Relaxed surfaces of La8Ge3Te4S (R-3m)

Miller indices refer to the conventional cell with roughly a = 8.9 Å, c = 22.3 Å. A slab's termination, or an adsorbate's site, needn't be the most stable one. Unless it was free, the lattice is the bulk crystal's, which may come from another functional.

A (01-12) slab (6 Ge, 16 La, 2 S and 8 Te atoms), relaxed in r2SCAN+rVV10 with the first 16 atoms held:
32
Lattice="8.8767 0 0 0 9.0294 0 0 0 25.3553" pbc="T T F"
La 2.205 6.914 10.965
La 6.672 6.914 10.965
Te 0 0.303 11.085
Te 4.438 0.303 11.085
Ge 0 4.818 11.085
S 4.438 4.818 11.085
La 2.205 2.721 11.206
La 6.672 2.721 11.206
La 4.438 4.719 14.149
Ge 2.219 2.636 14.25
Ge 6.658 2.636 14.25
La 0 4.749 14.15
Te 2.219 7.151 14.25
Te 6.658 7.151 14.25
La 4.438 0.523 14.349
La 0 0.553 14.351
Te 2.228 2.493 7.807
Te 6.649 2.493 7.807
La 0 0.042 7.936
La 4.438 0.051 7.923
Ge 2.238 7.017 7.98
Ge 6.639 7.017 7.98
La 0 4.902 8.077
La 4.438 4.915 8.143
La 2.231 2.533 17.201
La 6.645 2.533 17.201
S 0 0.405 17.337
Ge 4.438 0.395 17.442
La 2.247 7.389 17.362
La 6.63 7.389 17.362
Te 4.438 4.958 17.544
Te 0 4.97 17.608
